Relaxed structures: R-3m CdCl2(0001) on R-3m RbPrSe2(0001)

8 cells of CdCl2(0001) on 6 of RbPrSe2(0001), with [1-210] along [1-100]; the film is strained by −1.3% and −1.3% in the plane and +1.6% along its normal. The learned potential PET-MAD placed the film on the substrate, for up to three pairs of terminations. DFT then relaxed up to 6 Å on each side of the interface, with the rest of the substrate held and the rest of the film rigid, and the same atoms of each slab alone.

The interface (32 Cd, 64 Cl, 18 Pr, 18 Rb and 36 Se atoms), relaxed in r2SCAN+rVV10:
168
Lattice="-6.5667 -3.7913 0 6.5667 -11.3739 0 0 0 60.48" pbc="T T F"
Rb 2.159 -11.393 6.906
Rb -0.03 -7.602 6.906
Rb -2.218 -3.811 6.906
Se 4.372 -12.639 8.93
Se 2.183 -8.848 8.93
Se -0.006 -5.057 8.93
Se -0.003 -12.639 8.965
Se -2.192 -8.848 8.965
Se -4.381 -5.056 8.965
Pr 2.167 -13.912 10.595
Pr -0.022 -10.121 10.595
Pr 4.394 -10.101 10.564
Pr -2.21 -6.33 10.595
Pr 2.205 -6.309 10.564
Pr 0.016 -2.518 10.564
Se 2.189 -11.374 12.222
Se 0 -7.583 12.222
Se 4.378 -7.583 12.222
Se -2.189 -3.791 12.222
Se 2.189 -3.791 12.222
Se 0 0 12.222
Rb 0 -12.638 14.56
Rb -2.189 -8.846 14.56
Rb 2.189 -8.846 14.56
Rb -4.378 -5.055 14.56
Rb 0 -5.055 14.56
Rb -2.189 -1.264 14.56
Se 0 -10.11 16.899
Se 4.378 -10.11 16.899
Se -2.189 -6.319 16.899
Se 2.189 -6.319 16.899
Se -4.378 -2.527 16.899
Se 0 -2.527 16.899
Pr 2.189 -11.374 18.522
Pr 0 -7.583 18.522
Pr 4.378 -7.583 18.522
Pr -2.189 -3.791 18.522
Pr 2.189 -3.791 18.522
Pr 0 0 18.522
Se 0 -12.638 20.144
Se -2.189 -8.846 20.144
Se 2.189 -8.846 20.144
Se -4.378 -5.055 20.144
Se 0 -5.055 20.144
Se -2.189 -1.264 20.144
Rb 0 -10.11 22.483
Rb 4.378 -10.11 22.483
Rb -2.189 -6.319 22.483
Rb 2.189 -6.319 22.483
Rb -4.378 -2.527 22.483
Rb 0 -2.527 22.483
Se 0.014 -15.153 24.808
Se -2.172 -11.373 24.808
Se 2.168 -11.389 24.811
Se -4.358 -7.572 24.79
Se -0.01 -7.594 24.794
Se -2.199 -3.794 24.792
Pr -2.208 -8.852 26.446
Pr 2.206 -8.839 26.417
Pr -4.384 -5.066 26.445
Pr 0.024 -5.044 26.396
Pr -2.171 -1.253 26.418
Pr -0.029 -12.658 26.465
Se -0.011 -10.093 28.041
Se -2.169 -6.311 28.044
Se 2.187 -6.314 28.015
Se 0.015 -2.528 28.006
Se 4.357 -10.123 28.05
Se -4.359 -2.545 28.05
Rb 2.09 -11.419 30.062
Rb 0.044 -7.541 30.093
Rb -2.084 -3.776 30.086
Cl -3.519 -7.297 32.941
Cl -0.226 -12.965 33.042
Cl -0.204 -9.255 33.022
Cl 3.004 -7.342 32.982
Cl -0.277 -5.445 32.957
Cl -0.308 -1.631 33.004
Cl 3.059 -11.124 33.139
Cl -3.542 -3.495 33.061
Cd -2.46 -9.21 34.398
Cd 0.851 -3.52 34.396
Cd 4.146 -9.175 34.512
Cd 0.854 -7.326 34.512
Cd -2.456 -5.445 34.496
Cd -5.756 -3.529 34.479
Cd 0.85 -11.127 34.613
Cd -2.414 -1.649 34.624
Cl -1.351 -7.345 35.912
Cl -4.652 -5.437 35.914
Cl 1.935 -5.394 35.891
Cl -1.302 -3.586 35.945
Cl 1.934 -13.047 36.006
Cl -1.381 -11.06 35.957
Cl 5.238 -11.079 35.988
Cl 1.954 -9.197 35.985
Cl 0.85 -11.116 38.918
Cl -2.434 -9.22 38.918
Cl 4.133 -9.22 38.918
Cl 0.85 -7.325 38.918
Cl -2.434 -5.429 38.918
Cl -5.717 -3.533 38.918
Cl 0.85 -3.533 38.918
Cl -2.434 -1.638 38.918
Cd 1.944 -13.01 40.384
Cd -1.339 -11.115 40.384
Cd 5.227 -11.115 40.384
Cd 1.944 -9.219 40.384
Cd -1.339 -7.323 40.384
Cd -4.623 -5.428 40.384
Cd 1.944 -5.428 40.384
Cd -1.339 -3.532 40.384
Cl -0.244 -13.009 41.851
Cl 3.039 -11.113 41.851
Cl -0.244 -9.218 41.851
Cl -3.527 -7.322 41.851
Cl 3.039 -7.322 41.851
Cl -0.244 -5.426 41.851
Cl -3.527 -3.531 41.851
Cl -0.244 -1.635 41.851
Cl 1.944 -13.011 44.801
Cl -1.339 -11.116 44.801
Cl 5.227 -11.116 44.801
Cl 1.944 -9.22 44.801
Cl -1.339 -7.325 44.801
Cl -4.623 -5.429 44.801
Cl 1.944 -5.429 44.801
Cl -1.339 -3.533 44.801
Cd -0.245 -13.01 46.267
Cd 3.038 -11.115 46.267
Cd -0.245 -9.219 46.267
Cd -3.528 -7.323 46.267
Cd 3.038 -7.323 46.267
Cd -0.245 -5.428 46.267
Cd -3.528 -3.532 46.267
Cd -0.245 -1.637 46.267
Cl 0.85 -11.113 47.733
Cl -2.433 -9.218 47.733
Cl 4.134 -9.218 47.733
Cl 0.85 -7.322 47.733
Cl -2.433 -5.426 47.733
Cl -5.716 -3.531 47.733
Cl 0.85 -3.531 47.733
Cl -2.433 -1.635 47.733
Cl -0.246 -13.01 50.69
Cl 3.037 -11.115 50.69
Cl -0.246 -9.219 50.69
Cl -3.53 -7.323 50.69
Cl 3.037 -7.323 50.69
Cl -0.246 -5.428 50.69
Cl -3.53 -3.532 50.69
Cl -0.246 -1.636 50.69
Cd 0.848 -11.114 52.151
Cd -2.436 -9.219 52.151
Cd 4.131 -9.219 52.151
Cd 0.848 -7.323 52.151
Cd -2.436 -5.427 52.151
Cd -5.719 -3.532 52.151
Cd 0.848 -3.532 52.151
Cd -2.436 -1.636 52.151
Cl 1.942 -13.009 53.619
Cl -1.341 -11.114 53.619
Cl 5.225 -11.114 53.619
Cl 1.942 -9.218 53.619
Cl -1.341 -7.322 53.619
Cl -4.625 -5.427 53.619
Cl 1.942 -5.427 53.619
Cl -1.341 -3.531 53.619

The strained slab of R-3m CdCl2(0001) alone (32 Cd and 64 Cl atoms), relaxed in r2SCAN+rVV10:
96
Lattice="-6.5667 -3.7913 0 6.5667 -11.3739 0 0 0 34.56" pbc="T T F"
Cl -0.231 -13.016 6.975
Cl 3.052 -11.122 6.975
Cl -0.228 -9.226 6.976
Cl -3.513 -7.33 6.975
Cl 3.05 -7.331 6.977
Cl -0.231 -5.436 6.976
Cl -3.513 -3.538 6.977
Cl -0.232 -1.643 6.973
Cd 0.866 -11.12 8.447
Cd -2.417 -9.225 8.44
Cd 4.149 -9.226 8.444
Cd 0.865 -7.329 8.448
Cd -2.418 -5.433 8.447
Cd -5.702 -3.538 8.439
Cd 0.865 -3.537 8.44
Cd -2.418 -1.641 8.45
Cl 1.96 -13.017 9.907
Cl -1.323 -11.12 9.905
Cl 5.247 -11.118 9.906
Cl 1.961 -9.224 9.906
Cl -1.324 -7.329 9.906
Cl -4.608 -5.432 9.903
Cl 1.961 -5.431 9.905
Cl -1.321 -3.536 9.906
Cl 0.867 -11.119 12.887
Cl -2.416 -9.223 12.887
Cl 4.151 -9.223 12.887
Cl 0.867 -7.327 12.887
Cl -2.416 -5.432 12.887
Cl -5.699 -3.536 12.887
Cl 0.867 -3.536 12.887
Cl -2.416 -1.641 12.887
Cd 1.961 -13.013 14.353
Cd -1.322 -11.118 14.353
Cd 5.245 -11.117 14.353
Cd 1.962 -9.222 14.353
Cd -1.322 -7.326 14.353
Cd -4.605 -5.431 14.353
Cd 1.962 -5.431 14.353
Cd -1.322 -3.535 14.353
Cl -0.226 -13.012 15.819
Cl 3.057 -11.116 15.819
Cl -0.227 -9.22 15.819
Cl -3.51 -7.325 15.819
Cl 3.057 -7.325 15.819
Cl -0.227 -5.429 15.819
Cl -3.51 -3.534 15.819
Cl -0.227 -1.638 15.819
Cl 1.962 -13.014 18.769
Cl -1.322 -11.119 18.769
Cl 5.245 -11.119 18.769
Cl 1.962 -9.223 18.769
Cl -1.322 -7.327 18.769
Cl -4.605 -5.432 18.769
Cl 1.962 -5.432 18.769
Cl -1.322 -3.536 18.769
Cd -0.227 -13.013 20.235
Cd 3.056 -11.117 20.235
Cd -0.227 -9.222 20.235
Cd -3.511 -7.326 20.235
Cd 3.056 -7.326 20.235
Cd -0.227 -5.431 20.235
Cd -3.511 -3.535 20.235
Cd -0.227 -1.639 20.235
Cl 0.868 -11.116 21.701
Cl -2.415 -9.22 21.701
Cl 4.151 -9.22 21.701
Cl 0.868 -7.325 21.701
Cl -2.415 -5.429 21.701
Cl -5.699 -3.534 21.701
Cl 0.868 -3.534 21.701
Cl -2.415 -1.638 21.701
Cl -0.229 -13.013 24.658
Cl 3.055 -11.117 24.658
Cl -0.229 -9.222 24.658
Cl -3.512 -7.326 24.658
Cl 3.055 -7.326 24.658
Cl -0.229 -5.431 24.658
Cl -3.512 -3.535 24.658
Cl -0.229 -1.639 24.658
Cd 0.865 -11.117 26.119
Cd -2.418 -9.221 26.119
Cd 4.149 -9.221 26.119
Cd 0.865 -7.326 26.119
Cd -2.418 -5.43 26.119
Cd -5.701 -3.534 26.119
Cd 0.865 -3.534 26.119
Cd -2.418 -1.639 26.119
Cl 1.96 -13.012 27.587
Cl -1.324 -11.117 27.587
Cl 5.243 -11.117 27.587
Cl 1.959 -9.221 27.587
Cl -1.324 -7.325 27.587
Cl -4.607 -5.429 27.587
Cl 1.96 -5.429 27.587
Cl -1.324 -3.534 27.587
